Relaxed structures from a DFT study of one Fe atom on free-standing monolayer 1T-PtS2 with one S vacancy in the upper face

They can include metastable forms and reference structures, such as a clean host or a free molecule. Learned potentials proposed many of the starting structures, and made any amorphous part.

A slab (FePt16S31, net moment 2 μB), relaxed in r2SCAN+rVV10:
48
Lattice="14.0943 0 0 -7.0471 12.206 0 0 0 16" pbc="T T F"
Fe 12.02 1.201 6.327
S 10.125 2.287 6.722
S 6.975 2.05 7.13
S -1.747 5.077 7.119
S 8.759 5.139 7.128
S 1.777 11.181 7.121
S -0.02 1.942 7.234
S 3.585 2.054 7.166
S 1.764 5.066 7.17
S 5.262 5.099 7.172
S -3.512 8.124 7.171
S 0.009 8.133 7.159
S 3.542 8.146 7.17
S 7.06 8.064 7.156
S -5.248 11.169 7.171
S -1.744 11.187 7.173
S 5.355 11.254 7.232
Pt 8.798 1.036 8.312
Pt 10.548 4.07 8.309
Pt 1.78 0.944 8.38
Pt 5.285 1.01 8.435
Pt -0.018 4.046 8.4
Pt 3.505 4.046 8.436
Pt 7.026 4.081 8.393
Pt -1.745 7.102 8.403
Pt 1.774 7.114 8.409
Pt 5.296 7.148 8.434
Pt 8.815 7.122 8.431
Pt -3.492 10.153 8.418
Pt 0.024 10.167 8.404
Pt 3.535 10.2 8.399
Pt 7.121 10.197 8.379
Pt 12.464 0.942 8.717
S 7.114 0.009 9.636
S 8.811 3.052 9.576
S 10.595 6.04 9.634
S 0.013 6.063 9.634
S 1.803 9.164 9.634
S 10.558 0.039 9.653
S 1.729 2.987 9.66
S 12.293 3.045 9.654
S 5.288 3.052 9.673
S 3.524 6.104 9.668
S 7.049 6.101 9.67
S -1.726 9.133 9.662
S -5.276 9.181 9.663
S 5.328 9.215 9.656
S -3.542 12.182 9.667

A slab (FePt16S31), relaxed in r2SCAN+rVV10:
48
Lattice="14.0943 0 0 -7.0471 12.206 0 0 0 16" pbc="T T F"
Fe 0.011 0.009 6.261
S 10.429 2.11 7.138
S 7.04 7.981 7.138
S -0.003 2.04 7.177
S 7.032 2.038 7.234
S 3.574 2.066 7.209
S -1.774 5.106 7.217
S 1.774 5.106 7.228
S 5.279 5.075 7.234
S 8.791 5.078 7.225
S -3.514 8.12 7.217
S 0.005 8.142 7.242
S 3.518 8.124 7.221
S -5.284 11.187 7.177
S -1.74 11.192 7.228
S 1.745 11.195 7.221
S 5.307 11.204 7.176
Pt 1.755 1.015 8.398
Pt 12.353 1.03 8.4
Pt -0.004 4.092 8.444
Pt -3.508 10.16 8.444
Pt 3.52 10.172 8.437
Pt 7.067 10.186 8.399
Pt 5.271 1.016 8.486
Pt 8.813 1.022 8.471
Pt 3.513 4.06 8.486
Pt 7.039 4.066 8.485
Pt 10.56 4.069 8.46
Pt -1.758 7.125 8.493
Pt 1.762 7.128 8.499
Pt 5.289 7.125 8.471
Pt 8.802 7.114 8.46
Pt 0.005 10.171 8.499
S 7.046 0.004 9.738
S 10.621 0.018 9.675
S 1.726 3.011 9.701
S 5.274 3.047 9.739
S 12.34 3.021 9.676
S 8.812 3.053 9.721
S -3.525 6.105 9.73
S -0.001 6.093 9.727
S 3.525 6.103 9.738
S 7.047 6.108 9.721
S -1.773 9.162 9.727
S 1.791 9.174 9.721
S 5.324 9.193 9.674
S 8.784 9.18 9.676
S -3.579 12.199 9.701

A slab (FePt16S31, net moment 2 μB), relaxed in r2SCAN+rVV10:
48
Lattice="14.0943 0 0 -7.0471 12.206 0 0 0 16" pbc="T T F"
S 0.104 2.122 6.51
S 5.261 11.056 6.511
S -5.287 11.19 6.55
S 3.567 2.04 6.587
S 7.078 2.028 6.621
S 10.491 2.08 6.554
S -1.742 5.089 6.637
S 1.799 5.057 6.558
S 5.322 5.065 6.597
S 8.83 5.062 6.621
S -3.51 8.129 6.6
S 0.008 8.133 6.601
S 3.567 8.12 6.558
S 7.064 8.097 6.588
S -1.748 11.181 6.6
S 1.769 11.17 6.637
Fe 12.384 0.988 7.21
Pt 1.768 1.004 7.758
Pt 3.546 4.044 7.837
Pt 1.788 7.105 7.811
Pt 5.319 7.113 7.837
Pt -3.525 10.173 7.824
Pt 7.062 10.173 7.758
Pt 5.285 1.008 7.851
Pt 8.821 0.972 7.911
Pt 0.037 4.094 7.866
Pt 7.075 4.052 7.874
Pt 10.616 4.081 7.911
Pt -1.749 7.126 7.865
Pt 8.817 7.125 7.851
Pt 3.52 10.128 7.866
Pt 0.002 10.157 7.865
S 1.773 3.001 9.075
S 5.301 3.037 9.111
S 8.841 3.033 9.138
S -3.524 6.123 9.11
S 0.044 6.118 9.092
S 3.547 6.09 9.062
S 7.068 6.097 9.111
S 1.771 9.109 9.093
S -5.311 9.207 9.062
S -1.773 9.161 9.106
S 5.335 9.17 9.076
S -3.582 12.203 9.061
S -0.017 12.196 9.11
S -1.664 3.434 9.384
S 3.241 11.93 9.384
Pt 11.89 1.272 9.49

A slab (FePt16S31, net moment 4 μB), relaxed in r2SCAN+rVV10:
48
Lattice="14.0943 0 0 -7.0471 12.206 0 0 0 16" pbc="T T F"
S 0.199 2.183 6.56
S 5.256 10.942 6.56
S 10.391 2.138 6.691
Fe 12.359 1.002 6.79
S 3.573 2.046 6.914
S -1.792 5.104 6.882
S 1.768 5.118 6.884
S 5.298 5.078 6.934
S 3.499 8.116 6.884
S 7.061 8.088 6.913
S -0.029 8.154 6.921
S -5.347 11.224 6.884
S 1.731 11.206 6.882
S 7.028 2.018 6.977
S 8.814 5.111 6.977
S -3.556 8.156 6.951
S -1.794 11.208 6.951
Pt 1.643 1.029 8.073
Pt 8.853 1.014 8.15
Pt 10.595 4.031 8.15
Pt -0.013 4.066 8.068
Pt 3.52 10.185 8.068
Pt 6.977 10.269 8.073
Pt 5.258 1.02 8.22
Pt 3.503 4.063 8.16
Pt 7.047 4.069 8.202
Pt -1.784 7.127 8.166
Pt 1.746 7.129 8.158
Pt 5.28 7.141 8.16
Pt 8.793 7.142 8.22
Pt -3.584 10.206 8.162
Pt -0.017 10.187 8.166
Pt 12.98 0.644 9.035
S 1.697 3.035 9.344
S 5.267 9.218 9.344
S 3.375 0.041 9.394
S 7.09 0.009 9.43
S -1.663 2.956 9.383
S 8.844 3.031 9.419
S 5.262 3.067 9.44
S -0.022 6.06 9.381
S 3.508 6.112 9.396
S 7.022 6.116 9.44
S 10.585 6.062 9.43
S -1.796 9.174 9.416
S 1.788 9.195 9.381
S 8.7 9.263 9.394
S 3.655 12.168 9.383

A slab (FePt16S31, net moment 2 μB), relaxed in r2SCAN+rVV10:
48
Lattice="14.0943 0 0 -7.0471 12.206 0 0 0 16" pbc="T T F"
S 0.236 2.248 6.376
S 1.837 5.152 6.619
S 3.577 2.066 6.664
S -1.789 5.099 6.66
S 5.338 5.096 6.734
S 7.064 8.033 6.677
S -3.559 8.138 6.71
S -0.017 8.166 6.702
S 3.556 8.182 6.71
S -5.376 11.18 6.69
S -1.799 11.195 6.735
S 5.271 11.187 6.697
S 10.535 1.937 6.834
S 7.107 1.992 6.814
S 8.822 5.045 6.761
S 1.732 11.193 6.825
Pt 12.609 1.143 7.572
Pt 1.7 1.051 7.784
Pt 0.057 4.13 7.821
Pt 3.538 4.079 7.922
Pt -1.782 7.123 7.935
Pt 1.769 7.144 7.925
Pt -3.586 10.18 7.943
Pt 7.006 10.176 7.936
Pt 5.238 1.015 7.988
Pt 7.063 4.05 8.015
Pt 10.597 4.027 7.975
Pt 5.302 7.121 7.97
Pt 8.805 7.109 7.982
Pt 3.457 10.147 8.044
Pt -0.054 10.168 8.004
Pt 8.807 0.975 8.14
S -1.614 2.999 9.052
S 1.741 3.051 9.084
S 3.38 0.024 9.16
S 5.258 3.051 9.233
S -3.503 6.084 9.203
S 0.003 6.117 9.159
S 3.514 6.11 9.184
S 7.046 6.096 9.239
S -1.83 9.146 9.206
S 8.755 9.173 9.198
S 8.839 3.061 9.298
S 1.692 9.107 9.251
S 5.268 9.191 9.308
Fe 5.477 11.717 9.331
S -0.105 12.18 9.301
S 3.209 11.932 9.624

A slab (FePt16S31), relaxed in r2SCAN+rVV10:
48
Lattice="14.0943 0 0 -7.0471 12.206 0 0 0 16" pbc="T T F"
S -0.076 2.046 6.726
S 10.518 2.064 6.666
S -5.344 11.223 6.738
S 5.237 11.25 6.726
S 7.014 2.045 6.777
S 3.522 2.063 6.752
S -1.795 5.103 6.751
S 1.728 5.103 6.76
S 5.255 5.104 6.775
S 8.784 5.108 6.777
S 7.022 8.124 6.752
S -3.565 8.159 6.769
S -0.038 8.159 6.764
S 3.492 8.158 6.76
S -1.802 11.214 6.769
S 1.73 11.209 6.751
Pt 1.694 1.048 7.947
Fe 12.224 1.08 7.867
Pt 6.987 10.215 7.947
Pt 5.25 1.033 8.029
Pt 8.808 1.037 7.994
Pt -0.043 4.07 7.988
Pt 3.484 4.081 8.017
Pt 7.017 4.086 8.016
Pt 10.553 4.059 7.994
Pt -1.798 7.137 8.007
Pt 1.729 7.139 8.007
Pt 5.255 7.148 8.017
Pt 8.778 7.143 8.029
Pt -3.577 10.202 7.998
Pt -0.032 10.195 8.007
Pt 3.501 10.209 7.988
S 3.436 0.035 9.234
S 10.65 0.041 9.206
S 1.699 3.043 9.235
S 12.337 2.962 9.206
S 8.795 3.059 9.25
S 5.261 9.213 9.235
S 8.735 9.213 9.234
S 7.044 0.025 9.255
Pt 13.825 0.155 9.334
S 5.253 3.073 9.269
S -0.036 6.112 9.25
S 3.488 6.124 9.256
S 7.013 6.12 9.269
S 10.548 6.093 9.255
S -1.806 9.18 9.252
S 1.737 9.182 9.25

A slab (FePt16S31), relaxed in r2SCAN+rVV10:
48
Lattice="14.0943 0 0 -7.0471 12.206 0 0 0 16" pbc="T T F"
S 3.616 2.118 6.719
S 10.474 2.118 6.719
S 7.045 8.058 6.719
S -0.002 2.05 6.775
S 7.045 2.064 6.783
S -1.766 5.112 6.775
S 1.762 5.112 6.775
S 5.284 5.115 6.783
S 8.806 5.115 6.783
S -3.53 8.166 6.775
S -0.002 8.167 6.77
S 3.526 8.166 6.775
S -5.299 11.225 6.774
S -1.765 11.222 6.775
S 1.761 11.222 6.775
S 5.295 11.225 6.774
Pt 5.284 1.049 8.028
Pt 8.806 1.049 8.028
Pt 1.769 1.052 7.988
Pt 12.321 1.052 7.988
Pt -0.002 4.095 8.016
Pt 3.524 4.097 8.028
Pt 7.045 4.098 8.028
Pt 10.566 4.097 8.028
Pt -1.764 7.149 8.021
Pt 1.76 7.149 8.021
Pt 5.285 7.147 8.028
Pt 8.805 7.147 8.028
Pt -3.528 10.202 8.016
Pt -0.002 10.202 8.021
Pt 3.524 10.202 8.016
Pt 7.045 10.19 7.988
Fe -0.002 0.029 9.255
S 3.501 0.031 9.262
S 7.045 0.023 9.281
S 10.589 0.031 9.262
S -1.755 3.062 9.262
S 1.751 3.062 9.262
S 5.285 3.082 9.279
S 8.806 3.082 9.279
S -3.52 6.136 9.281
S -0.002 6.13 9.266
S 3.516 6.136 9.281
S 7.045 6.131 9.279
S -5.299 9.201 9.262
S -1.766 9.185 9.266
S 1.762 9.185 9.266
S 5.295 9.201 9.262

A slab (FePt16S31, net moment 2 μB), relaxed in r2SCAN+rVV10:
48
Lattice="14.0943 0 0 -7.0471 12.206 0 0 0 16" pbc="T T F"
S 0.04 2.108 6.526
S 3.685 2.097 6.519
S 7.074 7.967 6.519
S 5.242 11.118 6.526
S -5.294 11.194 6.517
S 5.349 5.049 6.615
S 1.77 5.057 6.551
S -3.532 8.127 6.618
S -0.019 8.148 6.592
S 3.553 8.145 6.551
S -1.757 11.201 6.618
S 7.139 2.028 6.743
S 8.861 5.009 6.743
S -1.816 5.078 6.715
S 1.741 11.24 6.715
S 10.766 1.921 7.274
Pt 1.777 1.045 7.695
Pt 7.03 10.145 7.695
Pt 3.542 4.061 7.829
Pt 1.772 7.114 7.795
Pt 5.301 7.108 7.83
Pt -3.553 10.188 7.821
Fe 13.432 0.383 7.917
Pt 5.28 1.016 7.887
Pt 0.02 4.098 7.872
Pt -1.768 7.146 7.887
Pt 8.808 7.125 7.887
Pt 3.508 10.14 7.872
Pt -0.025 10.164 7.887
Pt 7.057 4.063 7.96
Pt 8.77 0.97 8.111
Pt 10.592 4.126 8.111
S 3.436 0.027 9.027
S 1.784 3.014 9.036
S 5.329 9.154 9.036
S 8.741 9.217 9.027
S 5.255 3.052 9.144
S 0.045 6.141 9.092
S 3.514 6.109 9.069
S 7.032 6.129 9.144
S 1.751 9.096 9.092
S -1.801 9.177 9.112
S -3.529 6.219 9.203
S -0.103 12.153 9.203
Pt 11.692 1.387 9.301
S 8.761 3.079 9.354
S -1.594 3.484 9.482
S 3.232 11.845 9.483

A slab (FePt16S31, net moment 2 μB), relaxed in r2SCAN+rVV10:
48
Lattice="14.0943 0 0 -7.0471 12.206 0 0 0 16" pbc="T T F"
S 0.809 1.679 5.972
S 3.711 2.095 7.016
S 10.305 2.054 7.03
S 1.729 5.098 7.115
S 5.317 5.129 7.132
S -5.27 11.05 7.059
S 7.038 2.023 7.188
S -1.787 5.074 7.182
S 8.801 5.076 7.189
S -3.528 8.097 7.198
S -0.037 8.14 7.182
S 7.061 8.069 7.151
S 3.544 8.209 7.172
S -1.78 11.163 7.198
S 1.7 11.169 7.24
S 5.286 11.228 7.193
Pt -0.708 1.816 7.531
Pt 1.901 0.981 7.99
Pt 3.534 4.078 8.318
Fe 11.476 0.715 8.438
Pt 5.254 1.01 8.422
Pt 10.544 4.008 8.401
Pt -0.001 4.107 8.414
Pt 7.029 4.074 8.42
Pt -1.775 7.095 8.447
Pt 1.767 7.127 8.373
Pt 8.799 7.105 8.442
Pt 5.294 7.153 8.415
Pt -3.55 10.137 8.414
Pt 7.049 10.191 8.36
Pt 8.703 0.982 8.51
Pt -0.047 10.142 8.471
Pt 3.481 10.185 8.494
S 1.773 2.922 9.412
S 12.357 2.826 9.49
S 3.388 0.018 9.588
S 5.245 3.067 9.636
S 3.514 6.095 9.613
S 8.761 9.174 9.647
S 8.765 3.048 9.699
S 10.572 6.029 9.676
S 0.04 6.121 9.657
S 7.022 6.1 9.676
S -1.793 9.127 9.721
S 1.725 9.101 9.7
S 5.311 9.202 9.676
S -0.102 12.169 9.747
S 3.181 12.039 10.028
